Relaxed structures from a DFT study of a regular Ga-O bond near the interface of amorphous Al2O3 on amorphous InGaZnO4

They can include metastable forms and reference structures, such as a clean host or a free molecule. Learned potentials proposed many of the starting structures, and made any amorphous part.

A reaction's end (Al52Ga20H2In20O158Zn20), relaxed in r2SCAN:
272
Lattice="11 0 0 0 11 0 0 0 25.6374" pbc="T T T"
O 7.612 9.528 0.179
O 0.291 9.935 0.235
Ga 8.303 3.772 0.315
In 2.552 3.931 0.402
Zn 6.945 0.269 0.683
Zn 3.558 0.562 0.669
O 5.789 7.266 0.717
O 3.854 5.505 0.909
Ga 5.714 5.356 1.036
In 3.611 7.601 1.031
In 9.423 9.105 1.047
O 8.946 5.352 1.115
O 1.405 7.734 1.122
O 5.819 3.244 1.173
In 10.95 6.16 1.192
O 3.062 2.214 1.626
O 9.107 2.68 1.594
O 3.357 9.826 1.578
O 0.409 0.988 1.736
Zn 0.014 2.918 1.651
Zn 1.473 9.645 1.842
O 0.927 4.504 2.219
O 5.828 0.311 2.342
H 3.641 4.758 2.389
O 9.651 7.561 2.532
O 8.811 10.605 2.465
Ga 5.824 2.147 2.591
H 3.479 4.212 2.894
O 6.316 5.53 2.876
Zn 8.422 5.823 2.975
Ga 10.385 0.308 3.089
O 4.245 7.665 3.082
Ga 2.842 2.023 3.431
Zn 8.879 2.876 3.5
O 0.413 9.731 3.503
In 4.274 9.88 3.479
O 1.038 6.721 3.74
O 7.197 2.082 3.822
O 4.61 2.616 3.942
Ga 1.316 4.882 4.042
Ga 10.721 7.996 3.982
O 2.88 0.345 4.111
Zn 4.957 4.69 4.118
In 7.377 10.923 4.115
O 9.342 4.553 4.257
Zn 2.839 7.151 4.311
In 6.016 7.308 4.259
O 1.662 3.023 4.388
O 6.039 9.368 4.401
O 10.131 1.463 4.497
O 3.176 5.268 4.796
O 7.924 6.871 4.962
O 2.986 8.862 5.15
Zn 1.609 10.2 5.051
O 8.751 10.059 5.476
Ga 5.676 2.389 5.556
O 6.168 4.192 5.58
Zn 0.129 2.918 5.678
O 10.633 8.129 5.783
O 6.548 0.853 5.934
O 0.776 4.88 5.947
In 8.282 4.972 5.974
O 5.13 6.848 6.148
In 9.758 0.529 6.498
In 2.746 4.072 6.504
O 4.114 2.344 6.649
In 8.631 8.227 6.576
O 0.822 10.743 6.74
Zn 0.255 6.538 6.754
In 3.898 8.284 6.95
O 9.708 2.609 7.037
Zn 2.728 0.922 7.149
O 1.476 2.509 7.212
O 4.135 10.39 7.337
Zn 5.66 5.39 7.388
O 9.365 6.309 7.393
O 1.736 7.669 7.606
In 6.342 10.812 7.687
O 7.431 4.417 7.806
O 7.025 8.803 7.801
Ga 0.804 9.282 7.901
O 4.015 4.523 8.113
O 8.421 0.399 8.154
In 8.082 2.543 8.529
Ga 4.408 2.699 8.601
O 10.111 9.041 8.632
O 6.072 1.864 8.657
In 0.225 3.034 8.831
Zn 8.511 5.515 9.043
O 3.322 1.15 9.15
O 4.191 8.303 9.06
Ga 3.866 10.196 9.249
O 5.949 6.102 9.275
O 1.942 9.745 9.353
O 10.939 1.096 9.546
Zn 2.24 7.581 9.576
O 9.427 3.808 9.661
In 6.311 8.137 9.669
O 5.694 10.372 9.825
O 1.697 3.883 10.01
In 9.347 10.912 10.005
Zn 1.635 0.496 10.131
Ga 9.984 7.893 10.141
O 8.314 7.067 10.239
Ga 4.676 5.269 10.3
O 4.543 3.397 10.417
O 0.478 6.9 10.367
Zn 6.111 1.248 10.569
O 8.059 1.5 10.59
O 3.192 6.389 10.755
Ga 2.876 2.993 11.211
O 9.757 9.357 11.31
In 1.2 5.313 11.6
O 2.176 1.385 11.707
In 9.186 2.835 11.738
O 3.395 9.354 11.8
O 5.43 5.911 11.995
Zn 7.518 6.269 11.971
Ga 4.229 7.49 11.957
O 5.904 8.467 11.96
O 5.212 1.205 12.242
O 10.962 3.657 12.259
O 8.121 4.529 12.393
Zn 5.011 10.309 12.389
O 2.827 4.225 12.55
O 10.112 1.044 12.753
Ga 0.93 1.254 13.038
Ga 9.803 8.935 13.112
O 8.313 7.737 13.221
Ga 2.3 9.114 13.303
Zn 4.36 4.886 13.414
O 0.556 8.274 13.404
O 3.266 7.356 13.492
O 0.578 5.61 13.635
Ga 5.931 2.028 13.681
O 7.786 2.173 13.751
Ga 6.703 8.428 13.765
O 1.541 10.742 13.898
O 5.875 3.832 14.014
Al 0.068 3.986 14.051
Al 7.754 4.053 14.051
O 6.264 10.184 14.057
O 0.987 2.499 14.339
Al 0.659 6.984 14.638
O 9.5 9.93 14.607
In 9.316 1.063 14.78
O 9.442 3.791 14.835
O 7.476 5.576 15.029
O 3.14 9.239 15.089
O 5.747 7.604 15.216
O 4.137 5.698 15.329
Al 3.661 7.511 15.31
O 5.325 1.445 15.37
O 10.225 7.24 15.612
Al 1.967 10.44 15.634
O 1.99 6.781 15.731
Al 6.195 10.926 15.66
O 3.083 3.403 15.825
Al 5.836 5.688 15.816
Al 8.66 6.49 16.032
Al 1.421 2.522 16.079
O 0.677 4.268 16.079
Al 2.466 5.053 16.073
Al 9.847 8.976 16.08
O 7.835 0.311 16.214
O 2.262 0.998 16.305
Al 4.607 2.76 16.404
O 8.197 8.24 16.354
O 0.494 9.665 16.363
O 10.544 1.871 16.478
Al 9.831 3.576 16.658
O 5.755 4.101 16.768
O 5.545 9.749 16.788
Al 6.524 8.215 16.925
O 8.082 2.809 17.232
O 8.938 5.147 17.184
O 3.973 7.666 17.285
O 6.654 6.387 17.362
Al 7.29 4.325 17.614
O 2.748 10.167 17.699
Al 7.904 1.154 17.766
O 2.534 5.216 17.847
Al 4.206 9.311 17.841
O 4.306 1.94 17.924
Al 2.647 1.057 18.14
O 1.552 2.585 18.056
Al 1.006 9.589 18.074
Al 2.746 6.88 18.327
O 10.327 3.518 18.492
O 10.192 9.098 18.533
O 6.492 0.535 18.639
Al 10.891 1.792 18.623
Al 1.163 4.312 18.627
O 1.386 7.954 18.559
O 9.328 0.816 18.749
O 6.755 8.503 18.706
O 0.878 0.211 18.823
O 0.127 5.754 18.876
Al 7.215 6.79 19.138
Al 9.468 5.051 19.204
O 7.48 4.742 19.326
O 8.952 6.839 19.325
Al 10.705 7.443 19.262
Al 5.126 1.516 19.465
O 4.564 9.349 19.627
Al 9.487 10.302 19.643
Al 6.392 9.972 19.782
O 3.349 0.892 19.884
O 3.471 6.744 19.94
O 1.879 4.257 20.338
O 5.961 6.394 20.341
O 0.448 1.924 20.437
O 5.999 2.807 20.446
O 8.002 10.178 20.503
Al 0.978 0.21 20.71
Al 4.857 7.769 20.732
Al 6.166 4.63 20.776
O 2.071 9.767 20.844
O 5.581 0.355 20.874
O 9.782 4.716 20.938
Al 3.764 10.472 20.943
O 0.116 7.483 20.992
Al 2.959 5.482 21.055
O 10.451 10.374 21.073
Al 1.299 3.008 21.465
O 6.212 8.781 21.456
O 4.391 4.58 21.629
Al 6.618 1.66 21.803
Al 0.069 5.791 21.806
Al 1.668 8.183 21.767
O 3.626 8.26 21.993
Al 7.601 9.621 22.131
O 8.28 2.35 22.241
O 1.838 6.292 22.154
O 7.197 4.865 22.294
Al 8.877 4.198 22.38
O 1.004 0.477 22.528
O 2.701 2.452 22.465
O 0.45 3.985 22.637
O 3.877 10.94 22.755
Al 4.16 3.348 22.883
Al 10.612 10.254 22.865
O 7.009 0.115 23.001
O 9.071 9.089 22.985
O 5.632 2.391 23.113
O 9.803 5.949 23.09
Al 2.476 0.862 23.297
O 0.761 8.863 23.267
O 5.046 6.473 23.614
Al 4.162 7.94 23.621
Al 6.594 5.778 23.698
Al 5.366 10.85 23.733
Al 9.3 7.476 23.759
Al 8.699 1.73 23.87
O 10.007 0.553 24.186
O 9.307 3.556 24.201
O 7.599 7.18 24.183
O 5.384 9.144 24.242
Al 0.08 3.963 24.325
O 4.051 3.423 24.646
O 2.838 8.121 24.738
O 2.153 0.56 24.96
Al 5.711 2.647 25.022
Al 1.05 8.414 25.008
O 6.701 4.63 25.091
O 5.207 0.816 25.226
O 7.503 1.975 25.183
O 0.962 5.174 25.22
O 10.274 7.68 25.233
Al 6.595 8.255 25.191
O 0.601 2.608 25.339
Al 0.449 0.766 25.501

A reaction's end (Al52Ga20H2In20O158Zn20), relaxed in r2SCAN:
272
Lattice="11 0 0 0 11 0 0 0 25.6374" pbc="T T T"
O 7.579 9.487 0.209
O 0.271 9.914 0.216
Ga 8.371 3.78 0.311
In 2.589 3.956 0.492
O 5.691 7.213 0.648
Zn 6.911 0.243 0.655
Zn 3.544 0.563 0.675
In 9.415 9.084 1.041
Ga 5.657 5.331 1.078
O 9 5.356 1.131
In 3.569 7.55 1.08
O 1.383 7.735 1.129
O 5.701 3.194 1.169
In 10.976 6.142 1.177
O 3.811 5.423 1.299
O 3.017 2.201 1.646
O 9.169 2.643 1.578
Zn 0.066 2.868 1.645
O 3.335 9.829 1.575
O 0.428 0.93 1.737
Zn 1.46 9.673 1.825
O 0.956 4.47 2.192
O 5.793 0.254 2.318
H 7.637 3.725 2.401
O 8.821 10.559 2.483
Ga 5.837 2.082 2.571
O 9.662 7.567 2.552
H 7.22 4.194 2.804
O 6.282 5.687 2.891
Zn 8.514 5.894 3.016
Ga 10.391 0.273 3.094
O 4.266 7.742 3.091
Ga 2.86 2.028 3.448
Zn 8.951 2.793 3.538
O 0.438 9.722 3.515
In 4.277 9.894 3.469
O 1.049 6.708 3.708
O 7.232 1.966 3.784
O 4.629 2.662 3.889
Zn 4.969 4.689 3.998
Ga 1.338 4.868 3.988
Ga 10.757 7.993 3.99
In 7.401 10.875 4.149
O 2.922 0.362 4.164
O 9.38 4.518 4.27
Zn 2.863 7.131 4.274
In 6.013 7.339 4.313
O 1.654 3.006 4.39
O 10.158 1.429 4.508
O 6.013 9.394 4.488
O 3.2 5.198 4.586
O 7.939 6.871 4.977
Zn 1.626 10.199 5.056
O 2.959 8.827 5.161
Ga 5.7 2.397 5.527
O 6.2 4.191 5.5
O 8.778 10.044 5.512
Zn 0.132 2.947 5.684
O 10.661 8.114 5.791
O 0.849 4.903 5.915
O 6.6 0.889 5.963
In 8.288 4.959 5.964
O 5.069 6.813 6.145
In 2.786 4.046 6.4
In 9.775 0.53 6.522
O 4.129 2.321 6.597
In 8.67 8.215 6.609
O 0.834 10.742 6.747
Zn 0.285 6.524 6.758
O 9.708 2.621 7.028
In 3.879 8.282 6.956
Zn 2.729 0.921 7.124
O 1.488 2.522 7.199
O 4.141 10.389 7.33
Zn 5.655 5.388 7.389
O 9.394 6.282 7.393
O 1.741 7.663 7.628
In 6.348 10.809 7.681
O 7.416 4.423 7.793
O 7.029 8.793 7.799
Ga 0.809 9.277 7.902
O 4.002 4.505 8.037
O 8.428 0.402 8.171
In 8.073 2.546 8.52
Ga 4.399 2.708 8.568
O 10.11 9.029 8.62
O 6.063 1.874 8.655
In 0.235 3.047 8.816
Zn 8.515 5.511 9.036
O 3.32 1.163 9.129
O 4.193 8.311 9.064
Ga 3.868 10.206 9.238
O 5.936 6.099 9.281
O 1.946 9.753 9.354
O 10.937 1.104 9.528
O 9.426 3.807 9.649
Zn 2.246 7.587 9.591
In 6.306 8.139 9.666
O 5.694 10.381 9.82
O 1.688 3.897 10.014
In 9.345 10.936 10.031
Zn 1.635 0.51 10.114
Ga 9.984 7.897 10.14
O 8.314 7.065 10.233
Ga 4.693 5.278 10.344
O 4.532 3.414 10.391
O 0.481 6.914 10.386
Zn 6.097 1.263 10.56
O 8.048 1.518 10.594
O 3.201 6.397 10.768
Ga 2.874 3.002 11.198
O 9.754 9.361 11.309
In 1.2 5.32 11.608
O 2.171 1.393 11.696
In 9.183 2.851 11.732
O 3.395 9.359 11.81
O 5.437 5.921 12.021
Zn 7.529 6.282 11.977
Ga 4.229 7.503 11.969
O 5.905 8.475 11.96
O 5.208 1.215 12.238
O 10.956 3.668 12.265
O 8.117 4.537 12.396
Zn 5.012 10.318 12.385
O 2.833 4.227 12.544
O 10.108 1.047 12.739
Ga 0.928 1.262 13.029
Ga 9.803 8.943 13.115
O 8.312 7.747 13.223
Ga 2.296 9.119 13.307
Zn 4.352 4.889 13.431
O 0.553 8.279 13.411
O 3.261 7.359 13.5
O 0.584 5.614 13.645
Ga 5.929 2.031 13.681
O 7.785 2.179 13.752
Ga 6.7 8.435 13.77
O 1.537 10.751 13.894
O 5.872 3.835 14.017
Al 0.063 3.993 14.058
Al 7.749 4.059 14.054
O 6.261 10.191 14.058
O 0.979 2.501 14.338
Al 0.655 6.991 14.647
O 9.497 9.935 14.611
In 9.313 1.067 14.776
O 9.436 3.799 14.839
O 7.472 5.584 15.031
O 3.134 9.246 15.092
O 5.742 7.611 15.218
O 4.133 5.703 15.336
Al 3.656 7.518 15.317
O 5.32 1.449 15.37
O 10.219 7.245 15.619
Al 1.961 10.448 15.631
O 1.986 6.787 15.74
Al 6.19 10.931 15.663
O 3.078 3.408 15.823
Al 5.833 5.696 15.821
Al 8.654 6.495 16.039
Al 1.415 2.524 16.079
O 0.672 4.27 16.079
Al 2.459 5.057 16.076
Al 9.842 8.983 16.09
O 7.83 0.316 16.215
O 2.259 1.003 16.305
Al 4.603 2.766 16.404
O 8.19 8.246 16.355
O 0.492 9.672 16.362
O 10.536 1.873 16.475
Al 9.821 3.576 16.661
O 5.75 4.106 16.769
O 5.54 9.755 16.791
Al 6.519 8.221 16.93
O 8.075 2.812 17.238
O 8.93 5.149 17.189
O 3.968 7.672 17.288
O 6.647 6.394 17.366
Al 7.282 4.328 17.621
O 2.745 10.175 17.704
Al 7.899 1.155 17.769
O 2.527 5.218 17.849
Al 4.202 9.317 17.847
O 4.304 1.947 17.925
Al 2.645 1.063 18.141
O 1.545 2.586 18.056
Al 1.003 9.594 18.072
Al 2.739 6.883 18.326
O 10.321 3.519 18.493
O 10.182 9.101 18.522
O 6.486 0.539 18.643
Al 10.886 1.793 18.628
Al 1.156 4.313 18.628
O 1.379 7.958 18.558
O 6.746 8.507 18.712
O 0.871 0.211 18.825
O 9.322 0.816 18.751
O 0.12 5.756 18.876
Al 7.206 6.792 19.145
Al 9.46 5.054 19.204
O 7.47 4.75 19.331
O 8.945 6.844 19.324
Al 10.698 7.446 19.26
Al 5.125 1.526 19.469
O 4.556 9.354 19.634
Al 9.479 10.301 19.643
Al 6.384 9.977 19.79
O 3.342 0.905 19.884
O 3.463 6.748 19.939
O 1.872 4.252 20.337
O 0.443 1.921 20.439
O 5.957 6.399 20.354
O 5.997 2.813 20.455
O 7.996 10.18 20.508
Al 0.971 0.205 20.712
Al 4.846 7.772 20.742
Al 6.159 4.635 20.793
O 2.073 9.767 20.846
O 5.573 0.365 20.878
O 9.771 4.716 20.935
Al 3.759 10.489 20.938
Al 2.949 5.482 21.049
O 0.111 7.486 20.99
O 10.447 10.363 21.072
Al 1.294 3.006 21.468
O 6.2 8.79 21.461
O 4.378 4.581 21.624
Al 6.601 1.671 21.821
Al 0.056 5.792 21.802
Al 1.667 8.179 21.768
O 3.615 8.232 22.01
Al 7.591 9.624 22.136
O 1.823 6.282 22.151
O 8.268 2.351 22.261
O 7.19 4.857 22.318
Al 8.881 4.205 22.39
O 0.993 0.477 22.528
O 2.691 2.461 22.488
O 0.43 3.977 22.633
O 3.863 10.938 22.747
Al 4.141 3.377 22.904
Al 10.605 10.245 22.865
O 6.989 0.112 23.011
O 9.058 9.081 22.989
O 5.612 2.412 23.127
O 9.783 5.947 23.079
Al 2.466 0.859 23.299
O 0.764 8.861 23.266
O 5.031 6.425 23.62
Al 4.146 7.894 23.637
Al 6.587 5.75 23.737
Al 5.342 10.826 23.728
Al 9.28 7.465 23.762
Al 8.691 1.725 23.885
O 9.991 0.536 24.182
O 9.322 3.553 24.215
O 7.584 7.164 24.202
O 5.361 9.122 24.236
Al 0.117 3.929 24.331
O 4.051 3.493 24.666
O 2.824 8.048 24.758
O 2.148 0.526 24.957
Al 5.696 2.646 25.032
Al 1.042 8.398 25.004
O 5.184 0.809 25.211
O 7.494 1.97 25.201
O 6.713 4.62 25.154
O 0.999 5.147 25.217
O 10.27 7.661 25.225
Al 6.559 8.23 25.194
O 0.6 2.567 25.332
Al 0.441 0.741 25.491

A reaction's end (Al52Ga20H2In20O158Zn20), relaxed in r2SCAN:
272
Lattice="11 0 0 0 11 0 0 0 25.6374" pbc="T T T"
O 7.72 9.55 0.096
O 0.265 9.973 0.224
Ga 8.333 3.824 0.326
In 2.635 4.045 0.5
Zn 6.938 0.212 0.606
Zn 3.528 0.59 0.644
O 5.747 7.52 0.728
O 3.836 5.681 0.941
O 9.174 5.327 1.048
In 3.572 7.753 1.042
O 5.808 2.738 1.143
O 1.4 7.827 1.104
In 9.456 9.082 1.098
Ga 5.698 5.729 1.219
In 0.092 6.181 1.156
H 5.248 3.484 1.506
O 3.083 2.246 1.629
O 9.04 2.683 1.608
Zn 10.968 2.921 1.635
O 3.344 9.882 1.598
O 0.391 0.982 1.765
Zn 1.459 9.766 1.843
O 1.028 4.453 2.15
O 5.901 0.026 2.304
H 4.882 4.373 2.334
O 9.74 7.527 2.557
O 8.868 10.507 2.589
Ga 5.888 1.788 2.703
Zn 8.61 5.823 2.892
O 6.659 5.866 2.856
O 4.368 7.7 3.085
Ga 10.421 0.295 3.171
Ga 2.873 1.96 3.425
Zn 8.895 2.836 3.543
O 0.453 9.709 3.525
In 4.338 9.839 3.505
O 1.164 6.687 3.657
O 7.288 1.894 3.84
Zn 5.084 4.55 3.927
O 4.672 2.377 3.959
Ga 1.427 4.839 3.957
Ga 10.845 7.941 3.99
O 2.883 0.272 4.088
O 9.376 4.537 4.239
Zn 2.991 7.067 4.292
In 7.53 10.804 4.311
O 1.693 2.968 4.356
In 6.136 7.335 4.363
O 10.144 1.445 4.572
O 3.287 5.126 4.565
O 6.052 9.397 4.611
Zn 1.651 10.118 5.063
O 7.993 6.943 5.194
O 3.027 8.785 5.165
O 6.223 4.139 5.454
Ga 5.739 2.339 5.592
Zn 0.157 2.897 5.653
O 8.895 10.056 5.699
O 10.777 8.072 5.788
O 0.885 4.864 5.858
In 8.335 4.995 5.964
O 6.729 0.903 6.081
O 5.091 6.774 6.14
In 2.825 4.015 6.37
O 4.146 2.284 6.618
In 8.802 8.206 6.749
In 9.864 0.522 6.754
Zn 0.373 6.473 6.757
O 0.934 10.716 6.771
In 3.969 8.277 6.968
Zn 2.743 0.881 7.129
O 9.745 2.628 7.085
O 1.511 2.515 7.186
Zn 5.675 5.378 7.393
O 9.516 6.204 7.435
O 4.216 10.371 7.367
O 1.845 7.604 7.623
O 7.432 4.43 7.769
In 6.427 10.8 7.788
O 7.073 8.786 7.869
Ga 0.881 9.202 7.868
O 4.015 4.49 8.035
O 8.472 0.403 8.389
In 8.067 2.558 8.533
O 10.175 8.893 8.504
Ga 4.383 2.695 8.563
O 6.056 1.89 8.666
In 0.246 3.072 8.788
Zn 8.537 5.519 9.029
O 3.322 1.15 9.123
O 4.24 8.29 9.096
O 5.963 6.069 9.301
O 1.973 9.719 9.349
Ga 3.89 10.181 9.263
O 10.941 1.084 9.415
Zn 2.272 7.559 9.592
O 9.442 3.833 9.66
In 6.336 8.118 9.695
O 5.675 10.408 9.924
Zn 1.632 0.506 10.036
O 1.672 3.916 10.022
Ga 10.001 7.922 10.098
O 8.336 7.067 10.237
Ga 4.699 5.259 10.338
In 9.373 0.181 10.399
O 4.515 3.393 10.406
O 0.496 6.941 10.414
Zn 6.014 1.367 10.581
O 7.944 1.702 10.668
O 3.202 6.362 10.775
Ga 2.846 3.007 11.199
O 9.748 9.357 11.292
O 2.141 1.386 11.643
In 1.196 5.337 11.622
In 9.157 3.019 11.708
O 3.413 9.332 11.794
O 5.422 5.897 12.03
Zn 7.507 6.342 11.978
Ga 4.228 7.481 11.97
O 5.923 8.434 11.98
O 5.169 1.217 12.274
O 10.974 3.648 12.293
Zn 5.056 10.305 12.299
O 10.069 0.994 12.496
O 8.107 4.624 12.453
O 2.794 4.195 12.582
Ga 0.874 1.244 12.939
Ga 9.803 8.933 13.1
O 8.312 7.762 13.25
Ga 2.293 9.113 13.273
Zn 4.343 4.861 13.422
O 0.544 8.279 13.407
O 3.239 7.35 13.49
O 0.53 5.623 13.638
Ga 5.939 2.013 13.693
O 7.802 2.19 13.754
Ga 6.695 8.443 13.795
O 1.504 10.747 13.83
O 5.867 3.817 14.027
Al 0.043 3.995 14.092
Al 7.724 4.078 14.081
O 6.269 10.201 14.054
O 0.783 2.377 14.345
Al 0.629 6.996 14.644
O 9.505 9.974 14.581
In 9.32 1.09 14.759
O 9.401 3.816 14.859
O 7.439 5.597 15.051
O 3.098 9.247 15.072
O 5.713 7.611 15.222
O 4.107 5.696 15.323
Al 3.625 7.517 15.302
O 5.323 1.449 15.382
O 10.198 7.268 15.622
Al 1.918 10.457 15.57
O 1.962 6.779 15.729
Al 6.19 10.929 15.663
O 3.045 3.385 15.771
Al 5.8 5.705 15.829
O 0.664 4.257 15.993
Al 2.44 5.043 16.046
Al 8.636 6.51 16.037
Al 1.371 2.508 16.059
Al 9.813 9.009 16.079
O 7.833 0.324 16.209
O 2.222 0.994 16.279
O 8.157 8.263 16.331
O 0.47 9.687 16.335
Al 4.577 2.768 16.384
O 10.49 1.881 16.509
Al 9.762 3.578 16.675
O 5.711 4.116 16.776
O 5.521 9.755 16.781
Al 6.491 8.218 16.928
O 8.037 2.839 17.243
O 8.909 5.168 17.195
O 3.939 7.671 17.268
O 6.621 6.391 17.377
Al 7.242 4.358 17.633
O 2.726 10.186 17.702
Al 7.876 1.173 17.759
O 2.492 5.204 17.822
Al 4.173 9.317 17.824
O 4.265 1.957 17.907
O 1.519 2.595 18.026
Al 0.989 9.602 18.043
Al 2.615 1.065 18.117
Al 2.709 6.873 18.301
O 10.304 3.538 18.487
O 1.358 7.963 18.529
O 10.162 9.112 18.487
O 6.456 0.557 18.616
Al 10.858 1.802 18.608
Al 1.144 4.309 18.646
O 9.293 0.838 18.747
O 6.716 8.503 18.702
O 0.842 0.217 18.8
O 0.113 5.761 18.887
Al 9.442 5.072 19.202
Al 7.19 6.797 19.155
Al 10.686 7.459 19.247
O 7.457 4.769 19.345
O 8.932 6.864 19.311
Al 5.095 1.546 19.447
O 4.525 9.358 19.609
Al 9.467 10.313 19.613
Al 6.357 9.984 19.765
O 3.299 0.925 19.868
O 3.45 6.729 19.907
O 1.871 4.243 20.341
O 0.431 1.935 20.413
O 5.975 2.829 20.442
O 5.945 6.402 20.374
O 7.979 10.182 20.462
Al 0.96 0.215 20.683
Al 4.824 7.777 20.71
O 5.539 0.373 20.84
Al 6.141 4.647 20.834
O 2.057 9.763 20.824
O 9.734 4.75 20.936
Al 3.729 10.504 20.896
Al 2.936 5.487 21.049
O 0.097 7.503 20.977
O 10.43 10.379 21.045
O 6.18 8.805 21.412
Al 1.272 3.001 21.475
O 4.365 4.598 21.657
Al 6.604 1.661 21.778
Al 0.034 5.809 21.793
Al 1.651 8.188 21.761
O 3.606 8.186 21.994
O 1.798 6.284 22.139
Al 7.589 9.614 22.087
O 8.26 2.367 22.222
Al 8.864 4.226 22.399
O 7.152 4.849 22.398
O 0.986 0.499 22.491
O 2.675 2.484 22.506
O 0.385 3.968 22.625
O 3.827 10.925 22.705
Al 10.585 10.268 22.837
O 6.977 0.106 22.931
Al 4.133 3.381 22.926
O 9.044 9.073 22.952
O 5.586 2.368 23.083
O 9.791 5.96 23.091
O 0.743 8.895 23.242
Al 2.449 0.866 23.283
Al 4.151 7.883 23.626
Al 5.335 10.785 23.625
O 5.02 6.406 23.718
Al 8.709 1.755 23.843
Al 9.29 7.482 23.773
Al 6.573 5.733 23.851
O 9.989 0.554 24.138
O 5.416 9.101 24.13
O 9.275 3.581 24.201
O 7.602 7.152 24.231
Al 0.083 3.966 24.332
O 4.101 3.405 24.706
O 2.828 8.197 24.711
O 2.118 0.586 24.947
Al 5.681 2.45 24.947
Al 1.04 8.48 24.988
O 5.172 0.687 25.147
O 7.478 1.935 25.114
Al 6.633 8.326 25.143
O 1.05 5.157 25.172
O 10.297 7.704 25.218
O 0.496 2.594 25.348
O 6.687 4.72 25.386
Al 0.408 0.784 25.495
